Relaxed structures: amorphous Ni60Co24B16

A learned potential made each cell by melting and quenching, and DFT then relaxed it at 0 K.

A cell of the glass, with its volume free (16 B, 24 Co and 60 Ni atoms), relaxed in r2SCAN:
100
Lattice="9.9868 0 0 0 9.9868 0 0 0 9.9868" pbc="T T T"
Ni 4.113 1.901 0.361
B 5.721 3.395 0.353
Ni 0.529 8.551 0.389
B 4.905 9.802 0.481
Ni 6.342 1.303 0.557
Co 3.039 6.673 0.742
Co 5.382 7.521 0.692
Ni 8.505 0.043 1.027
Ni 8.731 5.225 1.042
Ni 3.866 4.319 1.107
Co 8.134 7.633 1.158
Ni 2.315 0.477 1.28
Ni 1.217 4.082 1.252
Ni 6.154 5.247 1.373
Ni 7.498 3.32 1.531
Ni 0.739 6.427 1.453
Ni 9.612 2.268 1.841
Co 6.364 9.248 1.945
Ni 3.958 8.855 1.992
B 2.516 5.339 2.166
B 9.835 8.201 2.269
Co 2.832 2.417 2.445
Co 5.284 2.948 2.37
Ni 1.859 8.255 2.461
Co 0.37 0.174 2.615
Ni 7.163 1.341 2.725
Co 4.302 6.532 2.71
B 7.721 5.003 2.821
Co 4.636 0.835 3.02
Ni 6.7 6.894 3.049
B 1.698 4.061 3.239
Ni 9.071 6.61 3.234
Ni 9.731 4.39 3.258
Co 8.208 8.883 3.401
Ni 3.618 4.431 3.638
Ni 1.708 6.198 3.704
Co 2.381 0.313 3.813
Ni 5.911 4.718 3.824
Ni 5.232 8.484 3.907
Ni 0.902 2.35 4
Ni 7.844 3.233 4.044
Ni 8.892 1.093 4.166
Co 0.497 8.397 4.478
Co 5.695 2.336 4.612
Ni 3.04 8.19 4.622
Ni 6.631 0.204 4.703
Ni 3.224 2.333 4.884
B 8.724 7.409 5.033
Co 7.678 5.496 5.073
Ni 4.664 6.421 5.12
Ni 1.784 4.323 5.253
Ni 4.297 0.138 5.418
Ni 9.926 5.833 5.388
Ni 6.759 7.656 5.522
Ni 0.57 0.616 5.758
Ni 4.592 4.15 5.848
Co 8.558 9.269 5.821
Ni 9.501 3.47 5.919
B 1.403 2.463 5.996
Ni 2.021 6.721 6.038
B 4.893 8.31 5.982
B 1.725 9.002 6.009
Ni 8.062 1.568 6.308
Co 6.852 3.567 6.415
Ni 4.882 1.934 6.76
Co 0.032 7.675 6.873
Ni 2.588 0.957 6.961
Ni 6.376 9.737 6.982
Ni 6.123 5.654 7.07
Ni 2.716 3.391 7.222
Co 3.268 8.512 7.194
Co 3.661 5.789 7.279
Ni 8.49 5.283 7.355
Ni 0.927 5.11 7.481
Co 7.853 7.801 7.598
Co 0.286 2.015 7.75
B 8.43 3.08 7.776
Ni 5.394 7.731 7.921
Co 1.095 9.414 8.05
Ni 8.682 0.132 8.184
Ni 6.693 1.826 8.24
B 3.56 2.014 8.396
Ni 4.595 0.274 8.53
Ni 4.852 3.51 8.507
Ni 1.755 7.081 8.599
B 3.738 7.16 8.833
B 2.458 0.723 9.094
Ni 7.172 4.131 9.114
Co 9.444 6.669 9.099
Ni 9.716 3.973 9.194
Ni 2.666 4.84 9.164
Ni 4.945 5.652 9.326
Ni 7.119 6.49 9.335
B 8.754 8.602 9.419
Co 6.739 9.132 9.445
Ni 1.944 2.638 9.501
Ni 8.489 2.08 9.666
B 0.926 5.471 9.698
Ni 3.09 8.862 9.708
Ni 0.466 0.871 9.883

A cell of the glass, with its volume free (16 B, 24 Co and 60 Ni atoms), relaxed in r2SCAN:
100
Lattice="9.972 0 0 0 9.972 0 0 0 9.972" pbc="T T T"
Ni 8.031 5.423 0.008
Ni 8.298 1.366 0.334
Ni 0.388 2.57 0.281
Ni 2.338 4.179 0.445
B 5.995 5.206 0.351
Co 6.242 7.229 0.382
B 9.923 8.862 0.57
Ni 6.052 9.885 0.618
Ni 6.903 3.407 0.698
B 3.457 2.555 0.754
Ni 3.445 0.398 0.876
Ni 1.131 0.346 1.241
Ni 5.216 1.983 1.189
Ni 2.877 6.683 1.182
Ni 4.631 4.273 1.452
Co 0.677 5.744 1.504
B 2.6 8.639 1.522
Co 9.037 4.132 1.753
Co 8.645 7.034 1.791
B 1.038 3.627 1.902
Ni 4.497 8.454 1.957
Ni 6.873 5.393 2.14
Ni 8.885 9.64 2.12
Ni 0.853 8.149 2.34
Co 6.833 8.446 2.321
Ni 2.383 2.247 2.385
Ni 7.234 1.372 2.463
Ni 9.834 1.929 2.511
B 6.24 3.186 2.661
Co 4.794 6.278 2.729
Ni 2.574 4.834 2.791
Co 5.05 0.545 2.997
B 0.584 0.148 3.221
Ni 2.605 9.781 3.192
Ni 4.344 3.142 3.464
Co 2.885 7.322 3.633
Ni 8.126 3.157 3.733
Ni 8.583 5.49 3.812
Ni 0.647 3.755 3.873
Ni 0.681 6.398 3.965
Ni 8.672 8.041 3.963
Ni 6.601 6.849 4.173
Co 4.94 8.531 4.208
Ni 6.263 4.476 4.283
Co 6.932 9.694 4.302
Ni 8.969 0.802 4.39
Ni 6.147 1.974 4.625
Co 1.36 1.483 4.722
B 2.004 5.06 4.678
Co 3.985 5.319 4.712
Co 3.726 1.306 4.778
Ni 0.697 8.854 4.854
B 4.887 3.545 5.384
Ni 2.978 9.081 5.406
B 8.235 4.581 5.499
Co 2.754 3.349 5.617
B 8.728 9.152 5.644
Ni 9.229 2.812 5.781
Ni 8.885 6.701 5.923
Co 2.132 6.789 5.863
Co 4.524 7.128 5.916
Co 5.3 0.062 6.03
Ni 0.554 4.836 6.019
Ni 6.915 8.185 6.177
Ni 6.631 5.747 6.334
Ni 6.904 3.302 6.444
Ni 0.067 0.646 6.553
Co 7.55 0.781 6.556
Co 4.823 2.203 6.863
Ni 2.591 0.999 6.952
Ni 4.473 4.714 7.022
Ni 1.453 8.783 7.304
Ni 1.041 2.816 7.361
Ni 8.597 4.697 7.518
Ni 3.921 8.95 7.49
B 3.08 2.915 7.616
Co 0.559 6.557 7.632
Ni 8.955 8.712 7.552
Ni 2.294 4.731 8.011
Ni 5.414 7.039 8.001
Ni 8.882 2.261 8.11
Co 2.924 6.954 8.059
Co 7.694 6.891 8.222
Ni 6.356 9.3 8.244
B 8.138 0.405 8.534
Ni 6.354 4.59 8.475
Co 6.553 1.969 8.601
Ni 4.495 0.819 8.809
B 2.531 9.881 8.78
Ni 0.287 0.284 8.975
Ni 4.401 3.272 9.102
Ni 2.323 1.866 9.226
Ni 0.248 4.667 9.211
Ni 4.258 5.666 9.509
B 1.701 6.105 9.577
B 8.609 3.456 9.668
Ni 9.697 7.087 9.657
Ni 4.201 8.351 9.655
Co 1.739 8.327 9.752
Ni 8.079 8.842 9.905

A cell of the glass, with its volume free (16 B, 24 Co and 60 Ni atoms), relaxed in r2SCAN:
100
Lattice="9.989 0 0 0 9.989 0 0 0 9.989" pbc="T T T"
B 7.285 0.095 0.019
Co 9.985 7.197 0.215
B 7.935 6.126 0.342
Ni 9.178 9.471 0.429
Ni 0.999 1.168 0.534
Ni 3.806 5.301 0.606
Co 2.238 7.295 0.634
Ni 6.341 1.773 0.812
Ni 3.007 9.588 0.767
Ni 9.869 3.203 0.868
Ni 1.383 5.127 1.12
Ni 4.757 7.661 1.157
B 2.792 1.556 1.321
Ni 6.179 4.21 1.543
B 7.96 3.177 1.614
Ni 7.064 9.283 1.746
Co 8.847 5.098 1.766
Co 8.654 1.277 2.019
Co 4.169 2.883 1.981
Co 6.619 6.56 2.036
Ni 4.754 0.469 2.089
Co 8.767 7.446 2.149
Co 0.97 9.052 2.084
B 3.342 6.562 2.164
B 4.797 5.368 2.318
Ni 1.663 2.92 2.39
B 8.985 9.383 2.539
B 0.679 4.756 2.861
Co 1.346 6.86 2.913
Co 3.269 8.496 2.873
Ni 2.909 4.864 3.032
Ni 6.798 2.326 3.094
Ni 2.531 0.863 3.23
Ni 9.338 3.201 3.362
Ni 5.639 8.654 3.364
Ni 7.328 4.709 3.66
Co 0.07 0.696 3.845
Ni 4.566 6.605 3.826
Ni 5.1 4.029 3.892
Ni 7.648 9.874 3.97
Ni 9.451 5.805 4.054
Ni 4.896 1.556 4.22
Co 9.556 8.224 4.239
B 8.249 1.761 4.32
B 1.137 2.343 4.269
Ni 7.401 7.022 4.305
Co 1.77 8.969 4.547
Ni 3.029 2.818 4.575
Ni 1.223 4.327 4.714
Co 3.985 9.466 4.948
Ni 6.914 2.914 5.396
Co 3.422 5.112 5.362
Ni 1.471 6.739 5.383
Ni 5.691 8.019 5.552
Co 5.786 5.516 5.709
Ni 6.231 0.546 5.839
Co 9.592 2.97 5.824
Co 8.158 4.915 5.928
Ni 8.707 0.799 5.966
Ni 1.308 1.233 5.958
Co 4.723 3.374 6.231
Ni 7.797 8.677 6.186
Co 9.287 6.926 6.273
Co 3.662 7.256 6.349
Ni 3.649 1.312 6.408
B 7.22 6.761 6.375
Ni 0.288 9.062 6.365
B 2.39 5.663 6.94
Ni 2.363 3.488 7.011
Ni 0.456 4.997 6.953
Ni 2.518 9.201 6.996
Ni 4.876 9.377 7.379
Ni 7.994 2.398 7.535
Ni 6.521 4.26 7.637
Ni 5.549 1.771 7.776
B 8.776 4.197 7.79
Ni 4.277 5.296 7.781
Co 1.185 7.216 7.805
Ni 5.899 7.248 7.788
Ni 7.308 0.049 8.069
Ni 9.835 0.641 8.085
B 3.702 2.685 8.21
Co 7.998 6.141 8.192
Ni 2.181 1.272 8.313
Co 9.102 8.294 8.258
Ni 0.326 2.951 8.4
Ni 3.66 7.656 8.807
B 3.443 9.681 8.786
Ni 2.165 5.36 8.854
B 6.711 2.583 9.029
Ni 1.325 9.098 9.177
Ni 9.843 5.121 9.305
Ni 5.019 3.585 9.413
Ni 8.468 1.69 9.693
Ni 7.773 4.074 9.725
Ni 5.968 5.861 9.69
Ni 5.403 9.468 9.706
Ni 4.089 1.426 9.782
Ni 7.287 7.923 9.785
Ni 2.44 3.187 9.908

A cell of the glass, with its volume free (16 B, 24 Co and 60 Ni atoms), relaxed in r2SCAN:
100
Lattice="9.976 0 0 0 9.976 0 0 0 9.976" pbc="T T T"
Co 6.087 3.025 0.091
Ni 0.164 4.06 0.241
Co 4.115 4.579 0.225
Ni 6.006 8.92 0.291
B 6.341 5.323 0.375
Ni 9.789 6.43 0.39
Co 3.368 8.614 0.447
Ni 0.837 8.547 0.709
Ni 7.627 0.825 0.832
Ni 2.048 0.627 0.884
Ni 4.607 0.748 0.945
Ni 2.223 3.059 1.099
Co 8.275 8.3 1.105
Ni 9.941 1.653 1.216
B 4.415 2.881 1.341
Ni 7.997 3.157 1.417
Ni 1.687 5.381 1.646
Ni 4.002 6.334 1.844
Ni 6.358 6.928 1.758
Co 8.197 5.462 1.903
Co 5.849 4.401 2.081
B 3.166 9.858 2.3
Co 6.093 2.014 2.356
Ni 4.684 8.56 2.422
Ni 2.267 7.949 2.525
Co 9.504 9.472 2.518
Ni 9.887 3.763 2.603
Ni 6.776 9.562 2.689
Ni 3.486 1.838 2.789
Ni 3.423 4.232 2.808
Ni 0.259 6.793 2.838
B 1.723 3.059 3.092
B 4.819 0.394 3.248
Ni 1.271 1.009 3.211
Co 8.513 1.535 3.162
B 2.768 6.066 3.343
Ni 8.111 7.504 3.453
B 6.174 7.729 3.651
Co 7.526 3.517 3.933
Ni 6.384 5.666 4.011
Ni 5.056 3.3 4.237
Ni 1.306 4.908 4.168
Co 8.858 5.374 4.236
Ni 4.421 7.052 4.281
Co 3.008 9.251 4.299
Co 6.344 1.319 4.492
Ni 0.462 8.695 4.527
Ni 8.075 9.558 4.644
B 9.741 0.696 4.697
Co 0.21 2.751 4.694
Co 2.598 2.969 4.91
Ni 2.136 7.054 4.888
Ni 5.393 9.161 4.867
Ni 3.962 1.184 5.001
Ni 3.605 5.051 5.099
B 8.839 7.853 5.374
Ni 1.561 0.78 5.567
Ni 6.901 7.483 5.623
Ni 8.207 1.84 5.697
Ni 0.118 6.462 5.931
Co 6.199 4.307 5.96
B 3.833 8.053 5.959
Co 8.96 4.119 6.213
Co 5.358 2.104 6.497
Ni 2.021 8.751 6.521
Ni 1.342 4.083 6.576
Ni 9.495 9.697 6.612
Ni 6.862 0.073 6.663
Ni 4.88 6.378 6.65
Ni 4.316 9.859 6.988
Ni 0.124 1.999 7.108
Co 2.783 1.979 7.094
Ni 2.342 6.157 7.127
Ni 3.9 4.051 7.231
Ni 7.594 5.729 7.152
Co 8.636 7.69 7.425
B 8.303 1.059 7.686
Ni 7.289 2.959 7.651
Ni 5.969 8.181 7.856
Ni 9.962 5.565 8.132
Co 3.564 7.916 8.115
B 5.352 3.03 8.233
B 0.091 3.616 8.256
Ni 0.966 7.842 8.348
Ni 5.807 4.957 8.43
B 3.863 5.768 8.405
Ni 2.461 0.048 8.582
Ni 5.918 1.017 8.688
Ni 7.82 9.418 8.824
Co 2.147 4.369 8.876
Ni 0.075 0.129 9.008
B 4.499 9.629 9.033
Ni 1.334 2.157 9.107
Ni 8.813 2.239 9.215
Co 3.744 2.261 9.243
Ni 8.028 4.576 9.373
Ni 7.426 6.878 9.405
B 9.269 8.14 9.351
Ni 4.982 6.842 9.706
Co 2.406 6.557 9.763
